Relaxed surfaces of WTi15Sn4O40 (P1)

Miller indices refer to the conventional cell with roughly a = 7.2 Å, b = 7.2 Å, c = 12.8 Å, alpha = 99.1°, beta = 81.1°, gamma = 99.8°. A slab's termination, or an adsorbate's site, needn't be the most stable one. Unless it was free, the lattice is the bulk crystal's, which may come from another functional.

A (110) slab (120 O, 12 Sn, 45 Ti and 3 W atoms), relaxed in r2SCAN with the first 60 atoms held:
180
Lattice="11.0808 0 0 2.6438 12.623 0 0 0 28.3937" pbc="T T F"
O 3.318 6.841 12.025
O 4.889 9.249 12.146
O 10.452 9.278 12.135
O 6.636 11.936 12.144
O 5.558 1.727 12.171
O 11.122 1.713 12.17
O 1.758 4.374 12.196
O 7.276 4.358 12.165
O 8.871 6.785 12.179
O 12.177 11.924 12.162
Ti 10.336 7.562 13.017
Sn 6.536 10.099 13.046
Ti 11.006 0.069 13.08
Sn 7.205 2.535 13.102
Sn 1.69 2.551 13.099
Ti 3.368 5.216 13.134
Sn 12.097 10.085 13.075
Ti 5.491 0.038 13.162
Ti 8.867 5.113 13.217
W 4.759 7.496 13.162
O 1.597 0.71 14.02
O 7.114 0.698 14.011
O 3.318 3.348 14.039
O 8.841 3.35 14.027
O 10.398 5.852 13.989
O 6.449 8.264 13.956
O 12.009 8.262 14.009
O 2.656 10.893 14.011
O 8.178 10.917 13.998
O 4.992 5.777 14.064
O 3.716 8.281 14.436
O 9.228 8.375 14.431
O 4.341 0.78 14.495
O 9.909 0.812 14.481
O 7.645 5.809 14.51
O 2.112 5.855 14.525
O 6.016 3.287 14.596
O 11.54 3.308 14.562
O 5.355 10.871 14.563
O 10.895 10.85 14.56
Ti 2.764 0.009 15.36
Ti 9.946 2.46 15.416
Ti 4.358 2.591 15.413
Ti 1.965 7.527 15.393
Ti 7.554 7.52 15.378
Ti 9.297 10.002 15.359
Ti 6.076 4.96 15.541
Ti 11.592 4.954 15.501
Ti 3.732 10.227 15.469
Ti 10.849 12.562 15.467
O 2.219 9.297 16.241
O 7.724 9.302 16.238
O 8.384 1.75 16.261
O 2.847 1.753 16.279
O 10.065 4.304 16.346
O 6.092 6.809 16.312
O 11.602 6.803 16.342
O 3.86 11.847 16.334
O 9.407 11.835 16.336
O 4.51 4.252 16.369
O 10.598 8.905 7.324
O 12.518 11.864 7.303
O 5.794 1.568 7.422
O 6.859 11.765 7.438
O 11.385 1.588 7.451
O 2.089 4.206 7.46
O 7.592 4.212 7.474
O 9.16 6.629 7.509
O 3.542 6.67 7.526
O 5.218 9.034 7.453
Sn 12.861 9.829 7.513
Ti 5.377 0.115 8.423
Ti 10.925 0.107 8.425
Sn 7.193 2.534 8.46
Sn 1.675 2.554 8.492
Ti 3.198 5.167 8.524
Ti 4.758 7.592 8.505
W 10.348 7.65 8.531
Sn 6.55 10.09 8.479
Ti 8.718 5.137 8.561
O 7.268 0.645 9.236
O 12.092 7.985 9.169
O 2.88 10.878 9.187
O 1.764 0.658 9.29
O 3.435 3.249 9.33
O 8.955 3.252 9.313
O 4.995 5.771 9.338
O 10.53 5.754 9.32
O 6.63 8.194 9.326
O 8.307 10.801 9.261
O 4.401 0.774 9.843
O 9.919 0.785 9.849
O 9.306 8.339 9.814
O 3.686 8.361 9.784
O 6.052 3.275 9.945
O 2.124 5.752 9.894
O 7.676 5.808 9.892
O 11.596 3.289 9.973
O 5.433 10.821 9.98
O 10.925 10.858 9.974
Ti 10.98 12.559 10.626
Ti 2.024 7.575 10.731
Ti 3.705 10.164 10.662
Ti 5.347 12.606 10.749
Ti 4.39 2.521 10.782
Ti 9.886 2.567 10.804
Ti 6.007 4.981 10.779
Ti 11.596 4.986 10.83
Ti 7.519 7.593 10.829
Ti 9.362 10.282 10.758
O 2.156 9.315 11.549
O 2.853 1.751 11.616
O 8.4 1.768 11.622
O 7.761 9.283 11.601
O 3.84 11.847 11.644
O 4.512 4.287 11.691
O 10.044 4.27 11.699
O 6.071 6.812 11.702
O 11.636 6.836 11.651
O 9.387 11.893 11.657
O 8.835 6.849 16.727
O 10.439 9.22 16.818
O 4.905 9.271 16.82
O 6.638 11.92 16.834
O 12.17 11.906 16.841
O 5.582 1.725 16.861
O 11.101 1.715 16.856
O 1.742 4.351 16.853
O 7.308 4.387 16.882
O 3.322 6.786 16.864
Ti 5.442 0.091 17.732
Ti 4.804 7.609 17.711
Sn 6.56 10.084 17.73
Sn 12.059 10.064 17.736
Ti 10.971 0.056 17.789
Sn 1.669 2.515 17.771
Sn 7.231 2.568 17.769
Ti 3.269 5.142 17.796
Ti 8.903 5.223 17.823
W 10.336 7.446 17.807
O 4.941 5.78 18.61
O 2.686 10.832 18.64
O 1.649 0.651 18.654
O 7.211 0.694 18.661
O 3.365 3.267 18.653
O 8.922 3.297 18.698
O 6.535 8.233 18.652
O 12.078 8.196 18.66
O 8.247 10.84 18.654
O 10.595 5.718 18.751
O 9.415 8.232 19.137
O 4.503 0.673 19.203
O 10.04 0.674 19.213
O 2.298 5.694 19.231
O 3.857 8.23 19.176
O 6.146 3.225 19.337
O 7.814 5.78 19.27
O 5.497 10.765 19.301
O 11.02 10.762 19.338
O 11.716 3.181 19.359
Ti 2.679 0.033 20.033
Ti 8.2 0.059 20.043
Ti 4.337 2.593 20.041
Ti 5.916 5.091 20.007
Ti 2.099 7.607 20.039
Ti 3.706 10.179 20.013
Ti 9.886 2.606 20.067
Ti 7.508 7.577 20.055
Ti 9.228 10.235 20.06
Ti 11.589 5.023 20.152
O 3.111 1.572 20.972
O 8.659 1.571 20.992
O 4.651 4.173 20.967
O 6.277 6.644 20.992
O 2.484 9.141 20.96
O 8.083 9.093 20.966
O 4.051 11.705 20.982
O 9.541 11.763 20.997
O 10.281 4.117 21.065
O 12.041 6.578 21.056

A (110) slab (120 O, 12 Sn, 45 Ti and 3 W atoms), relaxed in r2SCAN with the first 70 atoms held:
180
Lattice="11.0808 0 0 2.6438 12.623 0 0 0 28.8454" pbc="T T F"
O 3.318 6.841 12.025
O 4.889 9.249 12.146
O 10.452 9.278 12.135
O 6.636 11.936 12.144
O 5.558 1.727 12.171
O 11.122 1.713 12.17
O 1.758 4.374 12.196
O 7.276 4.358 12.165
O 8.871 6.785 12.179
O 12.177 11.924 12.162
Ti 10.336 7.562 13.017
Sn 6.536 10.099 13.046
Ti 11.006 0.069 13.08
Sn 7.205 2.535 13.102
Sn 1.69 2.551 13.099
Ti 3.368 5.216 13.134
Sn 12.097 10.085 13.075
Ti 5.491 0.038 13.162
Ti 8.867 5.113 13.217
W 4.759 7.496 13.162
O 1.597 0.71 14.02
O 7.114 0.698 14.011
O 3.318 3.348 14.039
O 8.841 3.35 14.027
O 10.398 5.852 13.989
O 6.449 8.264 13.956
O 12.009 8.262 14.009
O 2.656 10.893 14.011
O 8.178 10.917 13.998
O 4.992 5.777 14.064
O 3.716 8.281 14.436
O 9.228 8.375 14.431
O 4.341 0.78 14.495
O 9.909 0.812 14.481
O 7.645 5.809 14.51
O 2.112 5.855 14.525
O 6.016 3.287 14.596
O 11.54 3.308 14.562
O 5.355 10.871 14.563
O 10.895 10.85 14.56
Ti 2.764 0.009 15.36
Ti 9.946 2.46 15.416
Ti 4.358 2.591 15.413
Ti 1.965 7.527 15.393
Ti 7.554 7.52 15.378
Ti 9.297 10.002 15.359
Ti 6.076 4.96 15.541
Ti 11.592 4.954 15.501
Ti 3.732 10.227 15.469
Ti 10.849 12.562 15.467
O 2.219 9.297 16.241
O 7.724 9.302 16.238
O 8.384 1.75 16.261
O 2.847 1.753 16.279
O 10.065 4.304 16.346
O 6.092 6.809 16.312
O 11.602 6.803 16.342
O 3.86 11.847 16.334
O 9.407 11.835 16.336
O 4.51 4.252 16.369
O 8.854 6.838 16.68
O 5.578 1.71 16.825
O 11.095 1.725 16.826
O 1.732 4.355 16.82
O 3.326 6.783 16.834
O 10.425 9.246 16.801
O 4.908 9.275 16.79
O 6.632 11.921 16.817
O 12.172 11.934 16.799
O 7.294 4.372 16.851
O 5.862 1.529 7.392
O 10.97 1.503 7.387
O 9.096 6.67 7.446
O 5.243 9.044 7.392
O 10.664 8.969 7.411
O 6.929 11.727 7.395
O 12.387 11.697 7.387
O 7.54 4.223 7.469
O 3.663 6.443 7.544
Sn 1.561 2.549 8.095
Ti 5.41 0.092 8.402
Ti 10.905 0.101 8.414
Ti 4.766 7.637 8.44
Sn 12.1 10.075 8.442
Sn 7.228 2.503 8.459
Ti 8.693 5.102 8.528
W 10.292 7.547 8.526
Sn 6.572 10.078 8.459
Ti 3.529 5.159 8.862
O 1.658 0.646 9.164
O 8.992 3.247 9.25
O 3.61 3.35 9.227
O 10.6 5.769 9.204
O 12.12 8.109 9.166
O 7.273 0.613 9.263
O 6.624 8.186 9.298
O 2.756 10.762 9.275
O 8.329 10.777 9.265
O 5.062 5.888 9.474
O 3.716 8.332 9.749
O 4.377 0.771 9.78
O 9.307 8.263 9.808
O 9.921 0.748 9.865
O 6.121 3.275 9.95
O 11.62 3.272 9.906
O 2.148 5.757 9.877
O 7.708 5.79 9.88
O 5.41 10.836 9.909
O 10.95 10.803 9.932
Ti 2.668 0.029 10.666
Ti 8.336 0.06 10.734
Ti 4.407 2.498 10.744
Ti 10.014 2.577 10.744
Ti 3.775 10.145 10.717
Ti 11.661 4.939 10.85
Ti 2.044 7.567 10.785
Ti 7.514 7.557 10.829
Ti 9.324 10.269 10.815
Ti 6.077 4.922 10.888
O 2.821 1.784 11.53
O 2.166 9.298 11.548
O 8.391 1.779 11.581
O 10.056 4.27 11.637
O 11.618 6.814 11.593
O 7.767 9.285 11.562
O 3.852 11.857 11.596
O 9.415 11.876 11.644
O 4.508 4.282 11.663
O 6.1 6.802 11.712
Sn 6.503 10.088 17.735
Sn 12.063 10.116 17.73
Ti 5.405 0.084 17.789
Ti 10.971 0.098 17.834
Sn 7.172 2.546 17.788
Sn 1.643 2.567 17.774
Ti 4.787 7.546 17.8
W 10.308 7.512 17.769
Ti 3.364 5.156 17.902
Ti 8.787 5.178 17.853
O 1.611 0.694 18.642
O 4.889 5.84 18.582
O 12.032 8.229 18.601
O 6.499 8.257 18.639
O 8.217 10.839 18.632
O 2.664 10.877 18.63
O 7.183 0.687 18.667
O 3.305 3.313 18.668
O 8.844 3.344 18.704
O 10.524 5.79 18.669
O 9.407 8.299 19.079
O 4.44 0.62 19.19
O 9.992 0.739 19.168
O 7.842 5.863 19.227
O 3.788 8.273 19.18
O 6.034 3.183 19.298
O 11.619 3.232 19.319
O 2.233 5.738 19.259
O 5.449 10.769 19.314
O 11.01 10.79 19.322
Ti 2.043 7.649 20.028
Ti 3.669 10.201 20.025
Ti 2.63 0.055 20.053
Ti 8.186 0.068 20.061
Ti 4.321 2.651 20.096
Ti 9.827 2.693 20.126
Ti 11.552 5.103 20.103
Ti 7.438 7.599 20.093
Ti 9.199 10.259 20.06
Ti 6.294 4.823 20.545
O 2.403 9.176 20.95
O 3.058 1.527 20.984
O 8.705 1.54 21.026
O 11.909 6.669 21.007
O 6.276 6.768 21.041
O 8.092 9.145 20.965
O 3.978 11.716 20.987
O 9.528 11.788 20.999
O 4.586 4.028 21.12
O 10.301 4.188 21.075
O 7.421 4.202 21.525

A (010) slab (80 O, 8 Sn, 30 Ti and 2 W atoms), relaxed in r2SCAN with the first 56 atoms held:
120
Lattice="7.2332 0 0 2.0191 12.7379 0 0 0 29.8981" pbc="T T F"
Ti 8.581 12.187 11.845
Ti 5.021 12.286 11.84
O 1.317 3.846 11.908
O 3.218 11.542 11.927
O 5.592 10.476 12.214
O 5.516 5.316 12.26
Ti 7.325 9.527 12.41
Sn 3.723 9.621 12.43
O 7.209 1.178 12.575
O 1.883 8.728 12.684
O 4.243 7.702 12.931
O 4.325 2.667 13.028
Ti 6.004 6.915 13.205
O 7.837 6.219 13.272
W 2.438 6.876 13.303
O 8.037 11.254 13.326
O 3.197 5.101 13.609
O 2.978 0.049 13.684
Ti 4.978 4.234 13.93
Ti 1.356 4.5 13.865
O 6.687 8.608 13.987
O 6.754 3.622 14.068
O 1.902 2.552 14.334
O 3.795 10.13 14.437
Sn 7.283 1.717 14.552
Ti 3.582 1.751 14.611
O 5.425 0.839 14.787
O 5.486 5.989 14.75
O 2.46 7.435 15.04
O 2.591 12.529 15.064
Ti 4.347 11.798 15.243
Ti 7.941 11.846 15.332
O 4.313 3.313 15.461
O 6.223 11.05 15.473
O 8.607 9.975 15.743
O 1.289 4.882 15.806
Sn 6.75 9.128 15.97
O 2.983 0.702 16.12
Ti 3.135 9.259 16.073
O 4.886 8.282 16.198
O 7.283 2.212 16.549
O 7.284 7.219 16.492
Ti 5.365 6.482 16.713
Ti 1.736 6.438 16.781
O 3.705 5.671 16.907
O 3.79 10.787 16.864
O 6.039 4.693 17.182
O 8.003 12.344 17.193
Ti 0.693 3.752 17.448
Ti 4.37 3.907 17.473
O 2.475 8.128 17.499
O 2.477 3.13 17.59
O 4.873 2.076 17.869
O 6.785 9.632 17.966
Ti 6.613 1.148 18.099
Sn 3.026 1.221 18.102
O 5.068 10.963 7.419
O 1.663 0.48 7.825
O 3.692 8.368 8.046
O 7.512 11.892 8.13
Ti 5.462 12.605 8.373
Ti 2.157 12.631 8.477
O 2.558 10.813 8.607
Ti 4.407 9.939 8.699
O 2.521 5.822 8.845
Sn 7.917 10.087 8.941
O 4.208 1.397 8.995
O 6.182 9.06 8.958
O 8.462 8.14 9.263
O 1.356 3.159 9.534
Ti 3.119 7.453 9.479
O 5.021 6.561 9.718
Ti 6.736 7.379 9.807
O 5.021 11.67 9.847
O 7.277 5.589 9.997
O 7.21 0.505 10.136
Ti 1.973 4.779 10.189
O 3.812 4.058 10.42
Ti 5.537 4.863 10.504
O 3.736 9.03 10.484
O 6.132 3.048 10.661
Sn 4.315 2.105 10.865
O 7.994 10.537 10.9
Ti 0.76 2.294 11.009
O 2.448 1.318 11.278
O 2.473 6.438 11.391
O 6.672 7.947 11.548
O 4.804 0.227 11.558
O 1.152 0.447 18.346
O 1.239 5.488 18.402
O 5.473 7.059 18.594
O 5.513 12.072 18.7
Ti 7.256 11.259 18.927
O 7.327 2.919 19.034
O 1.94 10.613 19.16
Ti 3.689 11.511 19.218
O 4.314 4.444 19.299
Sn 2.467 8.719 19.404
O 4.267 9.585 19.5
O 5.955 0.255 19.665
Ti 5.99 8.733 19.654
O 3.127 1.897 20.047
O 7.942 7.809 20.048
W 1.217 5.952 20.147
O 2.954 6.847 20.19
Ti 4.862 6.111 20.347
O 6.77 10.294 20.355
O 6.771 5.348 20.626
O 3.642 12.168 20.812
Ti 7.28 3.233 20.883
O 1.845 4.463 20.996
O 5.449 7.697 21.044
Ti 3.869 3.479 21.157
O 5.609 2.669 21.321
Ti 2.605 0.975 21.569
O 0.781 1.89 21.674
Sn 5.988 0.373 21.846
O 4.355 5.137 21.777
O 3.97 0.012 22.069
O 3.163 2.549 22.478

A (011) slab (80 O, 8 Sn, 30 Ti and 2 W atoms), relaxed in r2SCAN with the first 45 atoms held:
120
Lattice="7.2332 0 0 3.2671 15.4094 0 0 0 26.2717" pbc="T T F"
O 3.786 9.038 10.967
O 3.662 3.87 11.149
O 9.183 13.183 11.059
Ti 1.875 4.667 11.292
Sn 5.522 4.731 11.328
O 7.369 5.598 11.513
O 4.956 11.657 11.456
O 7.266 0.428 11.685
O 4.973 6.662 11.748
Ti 3.189 7.281 11.907
Ti 6.866 7.407 12.002
O 8.535 8.239 12.103
O 1.224 3.137 12.239
O 6.291 14.329 12.157
O 6.201 9.234 12.307
Ti 4.232 9.973 12.547
Ti 7.861 10.043 12.506
O 2.547 10.8 12.648
O 4.226 1.626 12.706
O 2.565 5.814 12.869
O 7.382 11.879 12.874
Sn 9.246 12.736 13.06
Ti 5.631 12.804 13.212
O 3.87 13.592 13.246
O 5.573 4.253 13.323
O 3.738 8.431 13.49
O 8.719 14.672 13.499
Ti 3.576 0.032 13.638
Ti 7.17 0.034 13.739
O 1.82 0.763 13.814
O 6.764 6.959 13.856
O 6.673 1.822 14.049
O 4.971 11.145 13.96
Sn 1.298 2.71 14.243
Ti 4.83 2.713 14.311
O 3.15 3.552 14.431
O 7.923 9.68 14.443
O 6.286 13.8 14.615
O 8.002 4.625 14.686
Ti 6.226 5.232 14.844
Ti 2.605 5.498 14.908
O 4.445 6.15 14.957
O 9.281 12.268 15.064
O 4.231 1.088 15.17
O 1.852 7.297 15.17
O 1.608 2.84 7.193
O 6.143 3.666 7.185
O 3.415 5.19 7.442
O 6.844 8.335 7.5
O 4.928 12.487 7.769
Ti 7.763 4.024 7.949
O 7.957 5.913 7.937
O 8.017 11.058 8.011
Ti 4.631 4.038 8.114
O 2.804 0.032 8.246
Sn 2.564 6.723 8.373
Ti 2.145 1.607 8.523
Ti 6.263 7.046 8.52
O 4.405 7.659 8.466
O 2.105 8.672 8.572
O 9.252 13.696 8.656
O 3.896 2.552 8.845
Ti 7.532 9.558 8.834
O 5.57 10.179 9.078
O 0.358 1.134 9.181
Ti 3.826 9.406 9.213
O 5.552 5.155 9.282
O 3.176 11.2 9.325
W 4.958 12.026 9.413
Ti 8.575 12.092 9.427
O 1.186 3.711 9.702
O 6.788 12.803 9.695
O 6.874 7.821 9.969
O 4.429 13.895 9.999
Ti 9.874 14.605 10.03
Sn 6.32 14.704 10.163
O 4.873 0.276 10.292
O 2.557 6.288 10.339
O 8.026 10.447 10.46
O 2.454 1.338 10.553
O 6.008 2.813 10.821
Ti 0.497 1.908 10.878
Ti 4.281 1.977 10.861
W 3.694 7.938 15.494
Ti 7.3 8.152 15.456
O 5.45 8.759 15.491
O 3.212 15.079 15.627
O 3.107 9.737 15.774
O 5.513 3.707 15.854
Sn 4.925 10.738 16.029
Ti 8.528 10.719 16.085
O 1.209 2.2 16.206
O 6.819 11.557 16.19
O 6.812 6.367 16.36
O 4.444 12.672 16.459
Ti 9.836 13.227 16.707
O 2.528 4.957 16.798
O 7.868 9.086 16.886
O 8.026 14.12 16.913
Ti 6.247 13.244 17.017
Sn 4.214 0.608 17.109
O 3.744 7.465 17.246
O 5.666 15.147 17.201
Ti 0.555 0.403 17.326
O 9.243 11.694 17.479
O 5.969 1.479 17.655
O 3.634 2.454 17.683
Ti 1.757 3.014 17.694
Ti 5.524 3.343 17.713
O 4.977 10.147 17.908
O 7.239 4.069 18.086
O 3.186 14.393 18.109
Ti 3.374 5.892 18.163
Ti 7.406 6.033 18.186
O 4.57 4.584 18.637
O 6.281 12.663 18.64
O 1.219 1.695 18.664
O 1.9 6.12 19.083
O 6.258 6.699 19.129
Sn 6.281 10.661 19.267

A (10-1) slab (80 O, 8 Sn, 30 Ti and 2 W atoms), relaxed in r2SCAN with the first 48 atoms held:
120
Lattice="7.2395 0 0 3.2762 15.3989 0 0 0 27.7821" pbc="T T F"
O 6.862 14.36 11.62
O 1.332 5.113 11.653
Ti 6.716 5.784 11.809
Ti 3.187 6.011 11.939
O 4.899 6.735 12.037
O 9.858 12.869 11.998
O 4.884 1.791 12.202
O 2.623 7.792 12.266
Sn 7.979 8.602 12.43
Ti 4.393 8.698 12.447
O 0.646 0.285 12.588
O 6.133 9.485 12.561
O 3.821 10.474 12.786
O 6.07 4.318 12.927
Ti 9.32 11.293 12.911
Ti 5.76 11.384 13.006
O 1.887 2.891 13.211
O 7.423 12.128 13.208
O 7.337 6.936 13.422
O 5.142 13.167 13.442
Sn 3.267 14.004 13.582
Ti 6.88 14.1 13.587
O 8.65 14.867 13.711
O 3.1 5.473 13.753
O 3.061 0.468 13.902
O 8.643 9.74 14.014
Ti 1.304 1.347 14.064
Ti 4.952 1.369 14.104
O 6.672 2.08 14.326
O 4.42 8.259 14.358
O 4.325 3.119 14.588
O 9.853 12.327 14.572
Ti 2.558 3.807 14.819
Ti 6.19 3.94 14.893
O 5.603 10.827 14.899
O 7.921 4.733 14.993
O 5.629 5.748 15.228
O 3.936 15.12 15.167
Sn 3.758 6.582 15.348
Ti 7.424 6.57 15.265
O 1.899 7.433 15.493
O 6.944 13.671 15.52
O 1.881 2.299 15.687
O 6.847 8.463 15.717
Ti 5.11 9.233 15.914
Ti 8.612 9.296 15.871
O 4.794 0.877 15.996
O 3.184 10.082 16.117
O 3.025 7.085 7.444
O 4.461 4.909 7.815
O 4.325 9.661 7.909
O 7.821 6.286 8.223
Ti 2.767 5.549 8.405
Ti 5.977 5.646 8.428
O 5.637 12.366 8.549
O 5.625 7.402 8.648
Ti 3.72 8.224 8.7
Ti 7.51 7.979 9.046
O 9.125 8.971 8.998
O 6.81 14.918 9.001
O 1.907 3.98 9.202
O 6.912 9.886 9.168
Sn 5.002 10.722 9.494
O 3.085 11.607 9.534
Ti 8.547 10.742 9.63
O 8.135 12.594 9.746
O 4.907 2.36 9.75
Ti 6.246 13.442 9.818
O 3.178 6.42 9.895
O 6.105 4.941 10.105
Ti 9.876 13.343 10.212
O 4.352 14.245 10.18
O 9.399 15.233 10.322
Sn 4.187 0.624 10.532
O 4.322 9.043 10.51
O 2.269 1.503 10.639
Ti 0.631 0.611 10.786
O 7.401 7.514 10.787
Ti 1.833 3.452 10.869
O 7.282 2.566 10.97
O 5.648 11.769 11.131
W 5.473 3.379 11.218
O 3.724 4.152 11.372
O 8.599 10.296 11.397
O 3.136 4.912 16.381
O 8.126 11.135 16.36
Sn 6.283 12.012 16.444
Ti 2.694 11.816 16.615
O 6.124 3.44 16.743
O 4.426 12.851 16.788
O 9.389 13.957 16.937
Ti 3.941 14.707 16.909
O 4.361 7.697 16.979
W 7.646 14.729 17.175
O 7.449 6.212 17.287
O 2.462 0.087 17.368
Ti 1.894 1.936 17.514
O 5.624 10.333 17.485
O 7.416 1.043 17.676
O 8.58 8.773 17.751
Ti 5.576 1.98 17.933
O 3.654 2.672 18.019
O 6.993 13.223 17.968
Ti 3.18 4.547 18.156
O 1.436 3.668 18.263
Sn 6.8 4.621 18.363
O 2.632 11.517 18.45
O 4.896 0.312 18.597
O 4.869 5.393 18.625
Ti 4.282 7.275 18.742
O 2.655 6.328 18.818
Ti 8.055 7.136 19.079
O 6.133 7.935 19.101
Ti 5.788 9.707 19.202
O 6.112 2.925 19.281
Sn 9.138 9.906 19.294
O 3.932 9.086 19.488
O 7.211 10.539 19.828
O 7.457 5.693 19.92
O 8.675 8.284 20.347
